Relaxed structures from a DFT study of an adlayer of CH3CH(CH3)O on Si-terminated C49-TiSi2(021) (axes a < c < b)

They can include metastable forms and reference structures, such as a clean host or a free molecule. Learned potentials proposed many of the starting structures, and made any amorphous part.

A slab (C3H7OSi60Ti30), relaxed in rev-vdW-DF2 with the first 50 atoms held:
101
Lattice="11.7086 0 0 -1.6479 11.592 0 0 0 27.5" pbc="T T F"
Si 1.822 2.099 6
Si 10.859 4.418 6
Si 8.188 6.736 6
Si 5.517 9.055 6
Si 2.845 11.373 6
Si 8.806 2.053 6.371
Si 6.135 4.371 6.371
Si 3.464 6.689 6.371
Si 0.793 9.008 6.371
Si 9.83 11.326 6.371
Ti 7.108 0.096 7.026
Ti 4.437 2.414 7.026
Ti 1.766 4.732 7.026
Ti -0.906 7.051 7.026
Ti 8.132 9.369 7.026
Ti 11.299 2.226 7.299
Ti 8.627 4.544 7.299
Ti 5.956 6.863 7.299
Ti 3.285 9.181 7.299
Ti 0.614 11.499 7.299
Si 9.6 0.269 7.954
Si 6.929 2.587 7.954
Si 4.258 4.906 7.954
Si 1.586 7.224 7.954
Si -1.085 9.543 7.954
Si 4.876 0.222 8.325
Si 2.205 2.541 8.325
Si -0.466 4.859 8.325
Si 8.571 7.177 8.325
Si 5.9 9.496 8.325
Si 0.732 0.844 9.162
Si 9.77 3.162 9.162
Si 7.098 5.481 9.162
Si 4.427 7.799 9.162
Si 1.756 10.117 9.162
Si 7.717 0.797 9.533
Si 5.045 3.115 9.533
Si 2.374 5.434 9.533
Si -0.297 7.752 9.533
Si 8.74 10.07 9.533
Ti 3.347 1.158 10.188
Ti 0.676 3.477 10.188
Ti 9.713 5.795 10.188
Ti 7.042 8.114 10.188
Ti 4.371 10.432 10.188
Ti 10.209 0.97 10.46
Ti 7.538 3.289 10.46
Ti 4.866 5.607 10.46
Ti 2.195 7.926 10.46
Ti -0.476 10.244 10.46
Si 5.841 1.331 11.136
Si 3.185 3.65 11.122
Si 0.508 5.986 11.132
Si 9.532 8.303 11.125
Si 6.862 10.607 11.137
Si 1.145 1.311 11.505
Si 10.144 3.595 11.488
Si 7.502 5.956 11.508
Si 4.835 8.274 11.513
Si 2.169 10.589 11.512
Si 8.69 1.92 12.329
Si 6.032 4.259 12.323
Si 3.359 6.58 12.33
Si 0.699 8.89 12.328
Si 9.733 11.209 12.322
Si 3.919 1.815 12.812
Si 1.289 4.125 12.755
Si 10.272 6.489 12.778
Si 7.612 8.771 12.815
Si 4.94 11.089 12.814
Ti 11.258 2.152 13.331
Ti 8.554 4.49 13.335
Ti 5.901 6.803 13.325
Ti 3.225 9.114 13.343
Ti 0.561 11.439 13.319
Ti 6.447 2.041 13.613
Ti 3.788 4.356 13.604
Ti 10.147 9.003 13.608
Ti 7.48 11.311 13.614
Ti 1.098 6.658 13.687
Si -0.658 4.627 14.176
Si 4.782 0.119 14.371
Si 2.115 2.439 14.367
Si 8.482 7.077 14.375
Si 5.811 9.391 14.373
Si 8.873 2.134 14.646
Si 6.21 4.464 14.642
Si 3.567 6.772 14.642
Si 0.862 9.123 14.636
Si 9.914 11.416 14.641
O 0.177 5.619 15.328
H 1.556 4.736 16.593
C 0.597 5.275 16.703
H 11.156 3.429 16.784
H 1.544 7.207 16.968
C -0.445 4.374 17.337
H 10.285 4.878 17.376
C 0.797 6.569 17.462
H -0.149 7.126 17.534
H -0.138 4.128 18.364
H 1.156 6.346 18.477

A slab (C3H7OSi60Ti30), relaxed in rev-vdW-DF2 with the first 50 atoms held:
101
Lattice="11.7086 0 0 -1.6479 11.592 0 0 0 27.5" pbc="T T F"
Si 1.822 2.099 6
Si 10.859 4.418 6
Si 8.188 6.736 6
Si 5.517 9.055 6
Si 2.845 11.373 6
Si 8.806 2.053 6.371
Si 6.135 4.371 6.371
Si 3.464 6.689 6.371
Si 0.793 9.008 6.371
Si 9.83 11.326 6.371
Ti 7.108 0.096 7.026
Ti 4.437 2.414 7.026
Ti 1.766 4.732 7.026
Ti -0.906 7.051 7.026
Ti 8.132 9.369 7.026
Ti 11.299 2.226 7.299
Ti 8.627 4.544 7.299
Ti 5.956 6.863 7.299
Ti 3.285 9.181 7.299
Ti 0.614 11.499 7.299
Si 9.6 0.269 7.954
Si 6.929 2.587 7.954
Si 4.258 4.906 7.954
Si 1.586 7.224 7.954
Si -1.085 9.543 7.954
Si 4.876 0.222 8.325
Si 2.205 2.541 8.325
Si -0.466 4.859 8.325
Si 8.571 7.177 8.325
Si 5.9 9.496 8.325
Si 0.732 0.844 9.162
Si 9.77 3.162 9.162
Si 7.098 5.481 9.162
Si 4.427 7.799 9.162
Si 1.756 10.117 9.162
Si 7.717 0.797 9.533
Si 5.045 3.115 9.533
Si 2.374 5.434 9.533
Si -0.297 7.752 9.533
Si 8.74 10.07 9.533
Ti 3.347 1.158 10.188
Ti 0.676 3.477 10.188
Ti 9.713 5.795 10.188
Ti 7.042 8.114 10.188
Ti 4.371 10.432 10.188
Ti 10.209 0.97 10.46
Ti 7.538 3.289 10.46
Ti 4.866 5.607 10.46
Ti 2.195 7.926 10.46
Ti -0.476 10.244 10.46
Si 5.837 1.346 11.123
Si 3.167 3.653 11.135
Si 0.5 5.968 11.135
Si 9.549 8.287 11.123
Si 6.875 10.621 11.131
Si 1.141 1.32 11.513
Si 10.184 3.634 11.512
Si 7.512 5.948 11.507
Si 4.803 8.233 11.491
Si 2.16 10.593 11.507
Si 8.714 1.938 12.331
Si 6.039 4.255 12.322
Si 3.35 6.558 12.332
Si 0.69 8.897 12.323
Si 9.728 11.219 12.333
Si 3.915 1.823 12.803
Si 1.247 4.134 12.814
Si 10.292 6.451 12.802
Si 7.648 8.763 12.763
Si 4.929 11.124 12.769
Ti 11.242 2.16 13.343
Ti 8.577 4.483 13.322
Ti 5.916 6.785 13.334
Ti 3.212 9.13 13.337
Ti 0.559 11.441 13.323
Ti 6.45 2.047 13.601
Ti 3.785 4.356 13.613
Ti 1.108 6.679 13.613
Ti 10.155 8.992 13.603
Ti 7.461 11.296 13.683
Si 5.696 9.262 14.199
Si 4.775 0.13 14.358
Si 2.119 2.435 14.371
Si -0.559 4.759 14.371
Si 8.495 7.065 14.353
Si 8.878 2.163 14.643
Si 6.219 4.457 14.642
Si 0.865 9.102 14.643
Si 9.929 11.409 14.648
Si 3.532 6.769 14.651
O 6.59 10.266 15.3
C 6.688 10.314 16.77
H 7.101 0.502 16.863
H 7.645 8.369 16.889
H 7.632 10.859 16.941
H 5.87 8.335 17.116
H 4.568 10.568 17.137
C 6.79 8.906 17.323
C 5.516 11.099 17.324
H 6.921 8.952 18.415
H 5.635 11.222 18.41

A slab (C3H7OSi60Ti30), relaxed in rev-vdW-DF2 with the first 50 atoms held:
101
Lattice="11.7086 0 0 -1.6479 11.592 0 0 0 27.5" pbc="T T F"
Si 1.822 2.099 6
Si 10.859 4.418 6
Si 8.188 6.736 6
Si 5.517 9.055 6
Si 2.845 11.373 6
Si 8.806 2.053 6.371
Si 6.135 4.371 6.371
Si 3.464 6.689 6.371
Si 0.793 9.008 6.371
Si 9.83 11.326 6.371
Ti 7.108 0.096 7.026
Ti 4.437 2.414 7.026
Ti 1.766 4.732 7.026
Ti -0.906 7.051 7.026
Ti 8.132 9.369 7.026
Ti 11.299 2.226 7.299
Ti 8.627 4.544 7.299
Ti 5.956 6.863 7.299
Ti 3.285 9.181 7.299
Ti 0.614 11.499 7.299
Si 9.6 0.269 7.954
Si 6.929 2.587 7.954
Si 4.258 4.906 7.954
Si 1.586 7.224 7.954
Si -1.085 9.543 7.954
Si 4.876 0.222 8.325
Si 2.205 2.541 8.325
Si -0.466 4.859 8.325
Si 8.571 7.177 8.325
Si 5.9 9.496 8.325
Si 0.732 0.844 9.162
Si 9.77 3.162 9.162
Si 7.098 5.481 9.162
Si 4.427 7.799 9.162
Si 1.756 10.117 9.162
Si 7.717 0.797 9.533
Si 5.045 3.115 9.533
Si 2.374 5.434 9.533
Si -0.297 7.752 9.533
Si 8.74 10.07 9.533
Ti 3.347 1.158 10.188
Ti 0.676 3.477 10.188
Ti 9.713 5.795 10.188
Ti 7.042 8.114 10.188
Ti 4.371 10.432 10.188
Ti 10.209 0.97 10.46
Ti 7.538 3.289 10.46
Ti 4.866 5.607 10.46
Ti 2.195 7.926 10.46
Ti -0.476 10.244 10.46
Si 5.837 1.349 11.121
Si 3.167 3.652 11.136
Si 0.498 5.969 11.137
Si 9.55 8.287 11.125
Si 6.878 10.619 11.132
Si 1.141 1.32 11.512
Si 10.183 3.633 11.513
Si 7.512 5.948 11.508
Si 4.803 8.231 11.488
Si 2.16 10.591 11.505
Si 8.713 1.933 12.33
Si 6.039 4.253 12.323
Si 3.349 6.556 12.329
Si 0.691 8.895 12.322
Si 9.727 11.217 12.328
Si 3.917 1.817 12.812
Si 1.246 4.133 12.814
Si 10.284 6.452 12.815
Si 7.65 8.765 12.778
Si 4.926 11.131 12.754
Ti 11.241 2.157 13.343
Ti 8.576 4.481 13.325
Ti 5.913 6.783 13.335
Ti 3.217 9.13 13.331
Ti 0.561 11.439 13.319
Ti 6.451 2.046 13.604
Ti 3.785 4.352 13.613
Ti 1.108 6.678 13.614
Ti 10.156 8.995 13.608
Ti 7.461 11.297 13.687
Si 5.696 9.275 14.176
Si 4.789 0.119 14.368
Si 2.116 2.433 14.371
Si -0.558 4.756 14.373
Si 8.483 7.076 14.376
Si 8.874 2.166 14.642
Si 6.217 4.458 14.642
Si 3.536 6.767 14.646
Si 0.87 9.103 14.641
Si 9.935 11.411 14.636
O 6.561 10.243 15.328
H 5.524 11.495 16.606
C 6.171 10.606 16.706
H 4.473 9.247 16.777
H 9.626 0.181 16.98
C 5.4 9.46 17.331
H 6.015 8.547 17.361
H 8.1 10.076 17.527
C 7.435 10.95 17.466
H 5.121 9.726 18.361
H 7.173 11.268 18.486

A slab (C3H7OSi60Ti30), relaxed in rev-vdW-DF2 with the first 50 atoms held:
101
Lattice="11.7086 0 0 -1.6479 11.592 0 0 0 27.5" pbc="T T F"
Si 1.822 2.099 6
Si 10.859 4.418 6
Si 8.188 6.736 6
Si 5.517 9.055 6
Si 2.845 11.373 6
Si 8.806 2.053 6.371
Si 6.135 4.371 6.371
Si 3.464 6.689 6.371
Si 0.793 9.008 6.371
Si 9.83 11.326 6.371
Ti 7.108 0.096 7.026
Ti 4.437 2.414 7.026
Ti 1.766 4.732 7.026
Ti -0.906 7.051 7.026
Ti 8.132 9.369 7.026
Ti 11.299 2.226 7.299
Ti 8.627 4.544 7.299
Ti 5.956 6.863 7.299
Ti 3.285 9.181 7.299
Ti 0.614 11.499 7.299
Si 9.6 0.269 7.954
Si 6.929 2.587 7.954
Si 4.258 4.906 7.954
Si 1.586 7.224 7.954
Si -1.085 9.543 7.954
Si 4.876 0.222 8.325
Si 2.205 2.541 8.325
Si -0.466 4.859 8.325
Si 8.571 7.177 8.325
Si 5.9 9.496 8.325
Si 0.732 0.844 9.162
Si 9.77 3.162 9.162
Si 7.098 5.481 9.162
Si 4.427 7.799 9.162
Si 1.756 10.117 9.162
Si 7.717 0.797 9.533
Si 5.045 3.115 9.533
Si 2.374 5.434 9.533
Si -0.297 7.752 9.533
Si 8.74 10.07 9.533
Ti 3.347 1.158 10.188
Ti 0.676 3.477 10.188
Ti 9.713 5.795 10.188
Ti 7.042 8.114 10.188
Ti 4.371 10.432 10.188
Ti 10.209 0.97 10.46
Ti 7.538 3.289 10.46
Ti 4.866 5.607 10.46
Ti 2.195 7.926 10.46
Ti -0.476 10.244 10.46
Si 5.837 1.348 11.123
Si 3.167 3.652 11.136
Si 0.5 5.968 11.136
Si 9.55 8.287 11.123
Si 6.877 10.621 11.136
Si 1.139 1.318 11.512
Si 10.183 3.632 11.511
Si 7.513 5.948 11.506
Si 4.802 8.231 11.488
Si 2.16 10.593 11.506
Si 8.714 1.931 12.328
Si 6.039 4.254 12.322
Si 3.349 6.557 12.331
Si 0.691 8.896 12.322
Si 9.723 11.217 12.332
Si 3.917 1.818 12.811
Si 1.246 4.134 12.815
Si 10.29 6.451 12.805
Si 7.652 8.764 12.771
Si 4.927 11.129 12.764
Ti 11.241 2.159 13.34
Ti 8.577 4.482 13.319
Ti 5.915 6.783 13.332
Ti 3.212 9.13 13.333
Ti 0.559 11.44 13.322
Ti 6.452 2.048 13.602
Ti 3.785 4.355 13.614
Ti 1.108 6.678 13.614
Ti 10.156 8.992 13.604
Ti 7.46 11.3 13.71
Si 5.695 9.262 14.169
Si 4.785 0.121 14.368
Si 2.118 2.434 14.372
Si -0.559 4.758 14.372
Si 8.489 7.062 14.358
Si 8.879 2.172 14.636
Si 6.218 4.458 14.641
Si 0.868 9.102 14.642
Si 9.932 11.415 14.643
Si 3.535 6.771 14.65
O 6.525 10.234 15.331
C 6.387 10.134 16.802
H 6.815 0.332 16.896
H 7.861 8.543 16.92
H 5.53 9.454 16.959
H 8.554 0.602 17.21
H 8.514 10.178 17.193
C 7.65 9.521 17.374
C 6.066 11.501 17.366
H 5.889 11.413 18.449
H 7.534 9.388 18.459

A slab (C3H7OSi60Ti30), relaxed in rev-vdW-DF2 with the first 50 atoms held:
101
Lattice="11.7086 0 0 -1.6479 11.592 0 0 0 27.5" pbc="T T F"
Si 1.822 2.099 6
Si 10.859 4.418 6
Si 8.188 6.736 6
Si 5.517 9.055 6
Si 2.845 11.373 6
Si 8.806 2.053 6.371
Si 6.135 4.371 6.371
Si 3.464 6.689 6.371
Si 0.793 9.008 6.371
Si 9.83 11.326 6.371
Ti 7.108 0.096 7.026
Ti 4.437 2.414 7.026
Ti 1.766 4.732 7.026
Ti -0.906 7.051 7.026
Ti 8.132 9.369 7.026
Ti 11.299 2.226 7.299
Ti 8.627 4.544 7.299
Ti 5.956 6.863 7.299
Ti 3.285 9.181 7.299
Ti 0.614 11.499 7.299
Si 9.6 0.269 7.954
Si 6.929 2.587 7.954
Si 4.258 4.906 7.954
Si 1.586 7.224 7.954
Si -1.085 9.543 7.954
Si 4.876 0.222 8.325
Si 2.205 2.541 8.325
Si -0.466 4.859 8.325
Si 8.571 7.177 8.325
Si 5.9 9.496 8.325
Si 0.732 0.844 9.162
Si 9.77 3.162 9.162
Si 7.098 5.481 9.162
Si 4.427 7.799 9.162
Si 1.756 10.117 9.162
Si 7.717 0.797 9.533
Si 5.045 3.115 9.533
Si 2.374 5.434 9.533
Si -0.297 7.752 9.533
Si 8.74 10.07 9.533
Ti 3.347 1.158 10.188
Ti 0.676 3.477 10.188
Ti 9.713 5.795 10.188
Ti 7.042 8.114 10.188
Ti 4.371 10.432 10.188
Ti 10.209 0.97 10.46
Ti 7.538 3.289 10.46
Ti 4.866 5.607 10.46
Ti 2.195 7.926 10.46
Ti -0.476 10.244 10.46
Si 5.838 1.335 11.135
Si 3.17 3.65 11.137
Si 0.513 5.968 11.123
Si 9.548 8.304 11.136
Si 6.861 10.621 11.123
Si 1.144 1.313 11.512
Si 10.184 3.629 11.506
Si 7.473 5.912 11.488
Si 4.832 8.275 11.506
Si 2.162 10.593 11.511
Si 8.71 1.936 12.322
Si 6.02 4.238 12.332
Si 3.362 6.578 12.322
Si 0.686 8.899 12.327
Si 9.737 11.205 12.333
Si 3.917 1.816 12.815
Si 1.248 4.134 12.812
Si 10.325 6.444 12.762
Si 7.6 8.809 12.772
Si 4.938 11.097 12.804
Ti 11.248 2.163 13.323
Ti 8.587 4.465 13.333
Ti 5.882 6.81 13.331
Ti 3.23 9.123 13.318
Ti 0.556 11.433 13.34
Ti 6.456 2.037 13.613
Ti 3.778 4.36 13.614
Ti 1.12 6.677 13.602
Ti 7.473 11.321 13.605
Ti 10.137 8.975 13.711
Si 8.368 6.94 14.167
Si 4.789 0.117 14.371
Si 2.112 2.439 14.372
Si -0.554 4.757 14.37
Si 5.795 9.401 14.356
Si 8.889 2.14 14.642
Si 3.539 6.785 14.641
Si 0.902 9.097 14.634
Si 9.903 11.438 14.644
Si 6.206 4.453 14.651
O 9.218 7.895 15.33
C 9.143 7.739 16.801
H -0.539 6.976 16.909
H 7.242 8.784 16.92
H 8.685 6.745 16.957
H -0.689 8.73 17.221
H 8.673 9.818 17.164
C 10.543 7.75 17.375
C 8.247 8.823 17.365
H 10.492 7.558 18.457
H 8.154 8.695 18.453

A slab (C6H14O2Si60Ti30), relaxed in rev-vdW-DF2 with the first 50 atoms held:
112
Lattice="11.7086 0 0 -1.6479 11.592 0 0 0 27.5" pbc="T T F"
Si 1.822 2.099 6
Si 10.859 4.418 6
Si 8.188 6.736 6
Si 5.517 9.055 6
Si 2.845 11.373 6
Si 8.806 2.053 6.371
Si 6.135 4.371 6.371
Si 3.464 6.689 6.371
Si 0.793 9.008 6.371
Si 9.83 11.326 6.371
Ti 7.108 0.096 7.026
Ti 4.437 2.414 7.026
Ti 1.766 4.732 7.026
Ti -0.906 7.051 7.026
Ti 8.132 9.369 7.026
Ti 11.299 2.226 7.299
Ti 8.627 4.544 7.299
Ti 5.956 6.863 7.299
Ti 3.285 9.181 7.299
Ti 0.614 11.499 7.299
Si 9.6 0.269 7.954
Si 6.929 2.587 7.954
Si 4.258 4.906 7.954
Si 1.586 7.224 7.954
Si -1.085 9.543 7.954
Si 4.876 0.222 8.325
Si 2.205 2.541 8.325
Si -0.466 4.859 8.325
Si 8.571 7.177 8.325
Si 5.9 9.496 8.325
Si 0.732 0.844 9.162
Si 9.77 3.162 9.162
Si 7.098 5.481 9.162
Si 4.427 7.799 9.162
Si 1.756 10.117 9.162
Si 7.717 0.797 9.533
Si 5.045 3.115 9.533
Si 2.374 5.434 9.533
Si -0.297 7.752 9.533
Si 8.74 10.07 9.533
Ti 3.347 1.158 10.188
Ti 0.676 3.477 10.188
Ti 9.713 5.795 10.188
Ti 7.042 8.114 10.188
Ti 4.371 10.432 10.188
Ti 10.209 0.97 10.46
Ti 7.538 3.289 10.46
Ti 4.866 5.607 10.46
Ti 2.195 7.926 10.46
Ti -0.476 10.244 10.46
Si 5.846 1.345 11.133
Si 3.163 3.661 11.125
Si 0.51 5.964 11.122
Si 9.543 8.298 11.132
Si 6.873 10.616 11.11
Si 1.134 1.31 11.504
Si 10.173 3.625 11.502
Si 7.471 5.906 11.485
Si 4.827 8.261 11.496
Si 2.122 10.547 11.486
Si 8.695 1.931 12.326
Si 6.017 4.226 12.332
Si 3.355 6.566 12.32
Si 0.663 8.87 12.334
Si 9.725 11.201 12.324
Si 3.896 1.845 12.779
Si 1.24 4.125 12.814
Si 10.32 6.433 12.756
Si 7.595 8.799 12.775
Si 4.977 11.073 12.756
Ti 11.239 2.161 13.306
Ti 8.575 4.457 13.338
Ti 5.879 6.805 13.316
Ti 3.238 9.103 13.319
Ti 0.527 11.435 13.342
Ti 3.768 4.36 13.607
Ti 1.113 6.663 13.604
Ti 7.476 11.312 13.597
Ti 6.436 2.009 13.686
Ti 10.12 8.969 13.685
Si 8.369 6.935 14.168
Si 3.028 11.573 14.171
Si 2.104 2.431 14.381
Si -0.562 4.746 14.373
Si 5.806 9.39 14.375
Si 8.913 2.133 14.641
Si 6.189 4.477 14.641
Si 3.542 6.78 14.642
Si 0.883 9.077 14.647
Si 9.894 11.441 14.636
O 5.511 0.971 15.33
O 9.197 7.928 15.33
H 6.889 0.081 16.59
H 10.592 7.043 16.575
C 5.932 0.623 16.699
C 9.629 7.572 16.694
H 8.5 5.713 16.761
H 3.129 10.372 16.778
H 6.885 2.551 16.962
H -1.153 9.511 16.966
C 8.601 6.653 17.327
C 3.241 11.315 17.335
H 3.912 0.23 17.377
H 7.616 7.145 17.376
C 6.138 1.916 17.46
H 5.193 2.475 17.534
C 9.823 8.861 17.464
H 8.871 9.406 17.55
H 8.918 6.398 18.349
H 3.55 11.064 18.361
H 6.499 1.691 18.475
H 10.195 8.632 18.474

A slab (C6H14O2Si60Ti30), relaxed in rev-vdW-DF2 with the first 50 atoms held:
112
Lattice="11.7086 0 0 -1.6479 11.592 0 0 0 27.5" pbc="T T F"
Si 1.822 2.099 6
Si 10.859 4.418 6
Si 8.188 6.736 6
Si 5.517 9.055 6
Si 2.845 11.373 6
Si 8.806 2.053 6.371
Si 6.135 4.371 6.371
Si 3.464 6.689 6.371
Si 0.793 9.008 6.371
Si 9.83 11.326 6.371
Ti 7.108 0.096 7.026
Ti 4.437 2.414 7.026
Ti 1.766 4.732 7.026
Ti -0.906 7.051 7.026
Ti 8.132 9.369 7.026
Ti 11.299 2.226 7.299
Ti 8.627 4.544 7.299
Ti 5.956 6.863 7.299
Ti 3.285 9.181 7.299
Ti 0.614 11.499 7.299
Si 9.6 0.269 7.954
Si 6.929 2.587 7.954
Si 4.258 4.906 7.954
Si 1.586 7.224 7.954
Si -1.085 9.543 7.954
Si 4.876 0.222 8.325
Si 2.205 2.541 8.325
Si -0.466 4.859 8.325
Si 8.571 7.177 8.325
Si 5.9 9.496 8.325
Si 0.732 0.844 9.162
Si 9.77 3.162 9.162
Si 7.098 5.481 9.162
Si 4.427 7.799 9.162
Si 1.756 10.117 9.162
Si 7.717 0.797 9.533
Si 5.045 3.115 9.533
Si 2.374 5.434 9.533
Si -0.297 7.752 9.533
Si 8.74 10.07 9.533
Ti 3.347 1.158 10.188
Ti 0.676 3.477 10.188
Ti 9.713 5.795 10.188
Ti 7.042 8.114 10.188
Ti 4.371 10.432 10.188
Ti 10.209 0.97 10.46
Ti 7.538 3.289 10.46
Ti 4.866 5.607 10.46
Ti 2.195 7.926 10.46
Ti -0.476 10.244 10.46
Si 5.852 1.328 11.122
Si 3.177 3.662 11.133
Si 0.506 5.98 11.114
Si 9.544 8.297 11.133
Si 6.857 10.617 11.122
Si 1.104 1.269 11.487
Si 10.171 3.624 11.499
Si 7.467 5.909 11.487
Si 4.829 8.264 11.501
Si 2.16 10.581 11.501
Si 8.699 1.928 12.32
Si 6.007 4.234 12.335
Si 3.36 6.564 12.323
Si 0.683 8.887 12.323
Si 9.712 11.18 12.335
Si 3.954 1.797 12.756
Si 1.227 4.162 12.779
Si 10.314 6.438 12.779
Si 7.589 8.804 12.757
Si 4.935 11.082 12.812
Ti 11.222 2.165 13.323
Ti 8.578 4.46 13.323
Ti 5.876 6.801 13.338
Ti 3.228 9.116 13.3
Ti 0.564 11.411 13.338
Ti 6.456 2.024 13.603
Ti 1.112 6.678 13.603
Ti 7.461 11.313 13.603
Ti 3.758 4.334 13.684
Ti 10.128 8.967 13.684
Si 2.006 2.299 14.173
Si 8.36 6.947 14.174
Si 4.779 0.109 14.373
Si -0.558 4.753 14.384
Si 5.801 9.384 14.373
Si 8.882 2.14 14.642
Si 6.231 4.436 14.648
Si 3.532 6.809 14.634
Si 0.901 9.092 14.634
Si 9.881 11.431 14.647
O 2.836 3.296 15.331
O 9.232 7.909 15.33
H 4.225 2.435 16.596
H 8.177 9.158 16.596
C 3.257 2.958 16.702
C 8.838 8.279 16.701
H 2.14 1.094 16.778
H 7.161 6.898 16.783
H 4.173 4.904 16.965
H -1.082 9.476 16.963
C 2.231 2.039 17.336
C 8.083 7.128 17.339
H 1.243 2.526 17.375
H 8.71 6.224 17.378
C 3.437 4.255 17.462
H 2.482 4.798 17.534
H -0.932 7.786 17.525
C 10.097 8.649 17.459
H 2.543 1.795 18.362
H 7.797 7.403 18.365
H 3.8 4.037 18.477
H 9.83 8.972 18.476

A slab (C6H14O2Si60Ti30), relaxed in rev-vdW-DF2 with the first 50 atoms held:
112
Lattice="11.7086 0 0 -1.6479 11.592 0 0 0 27.5" pbc="T T F"
Si 1.822 2.099 6
Si 10.859 4.418 6
Si 8.188 6.736 6
Si 5.517 9.055 6
Si 2.845 11.373 6
Si 8.806 2.053 6.371
Si 6.135 4.371 6.371
Si 3.464 6.689 6.371
Si 0.793 9.008 6.371
Si 9.83 11.326 6.371
Ti 7.108 0.096 7.026
Ti 4.437 2.414 7.026
Ti 1.766 4.732 7.026
Ti -0.906 7.051 7.026
Ti 8.132 9.369 7.026
Ti 11.299 2.226 7.299
Ti 8.627 4.544 7.299
Ti 5.956 6.863 7.299
Ti 3.285 9.181 7.299
Ti 0.614 11.499 7.299
Si 9.6 0.269 7.954
Si 6.929 2.587 7.954
Si 4.258 4.906 7.954
Si 1.586 7.224 7.954
Si -1.085 9.543 7.954
Si 4.876 0.222 8.325
Si 2.205 2.541 8.325
Si -0.466 4.859 8.325
Si 8.571 7.177 8.325
Si 5.9 9.496 8.325
Si 0.732 0.844 9.162
Si 9.77 3.162 9.162
Si 7.098 5.481 9.162
Si 4.427 7.799 9.162
Si 1.756 10.117 9.162
Si 7.717 0.797 9.533
Si 5.045 3.115 9.533
Si 2.374 5.434 9.533
Si -0.297 7.752 9.533
Si 8.74 10.07 9.533
Ti 3.347 1.158 10.188
Ti 0.676 3.477 10.188
Ti 9.713 5.795 10.188
Ti 7.042 8.114 10.188
Ti 4.371 10.432 10.188
Ti 10.209 0.97 10.46
Ti 7.538 3.289 10.46
Ti 4.866 5.607 10.46
Ti 2.195 7.926 10.46
Ti -0.476 10.244 10.46
Si 5.848 1.343 11.132
Si 3.179 3.661 11.111
Si 0.503 5.982 11.133
Si 9.529 8.298 11.125
Si 6.875 10.601 11.123
Si 1.132 1.306 11.496
Si 10.136 3.591 11.487
Si 7.5 5.947 11.504
Si 4.83 8.262 11.503
Si 2.128 10.543 11.485
Si 8.677 1.915 12.333
Si 6.03 4.246 12.324
Si 3.353 6.568 12.327
Si 0.674 8.863 12.331
Si 9.721 11.203 12.32
Si 3.9 1.844 12.776
Si 1.282 4.118 12.757
Si 10.262 6.481 12.779
Si 7.606 8.762 12.815
Si 4.977 11.071 12.757
Ti 11.251 2.147 13.319
Ti 8.541 4.479 13.341
Ti 5.896 6.798 13.306
Ti 3.233 9.094 13.338
Ti 0.536 11.443 13.315
Ti 3.781 4.357 13.599
Ti 10.133 8.997 13.607
Ti 7.479 11.3 13.605
Ti 6.426 2.014 13.685
Ti 1.093 6.647 13.685
Si 11.042 4.618 14.173
Si 3.025 11.572 14.171
Si 2.111 2.436 14.376
Si 8.471 7.068 14.381
Si 5.802 9.385 14.374
Si 8.898 2.122 14.646
Si 6.2 4.487 14.636
Si 3.569 6.771 14.642
Si 0.845 9.116 14.64
Si 9.908 11.417 14.641
O 5.499 0.978 15.331
O 0.169 5.611 15.329
H 6.856 0.059 16.594
H 1.539 4.753 16.617
C 5.913 0.627 16.701
C 0.573 5.283 16.707
H 11.148 3.428 16.789
H 3.061 10.409 16.793
H 6.915 2.532 16.955
H 1.5 7.225 16.97
C -0.468 4.377 17.338
C 3.198 11.352 17.343
H 3.883 0.294 17.379
H 10.257 4.873 17.359
C 6.154 1.918 17.456
H 5.224 2.502 17.528
C 0.751 6.586 17.459
H -0.201 7.135 17.51
H -0.171 4.142 18.371
H 3.499 11.101 18.371
H 6.51 1.688 18.471
H 1.095 6.374 18.483
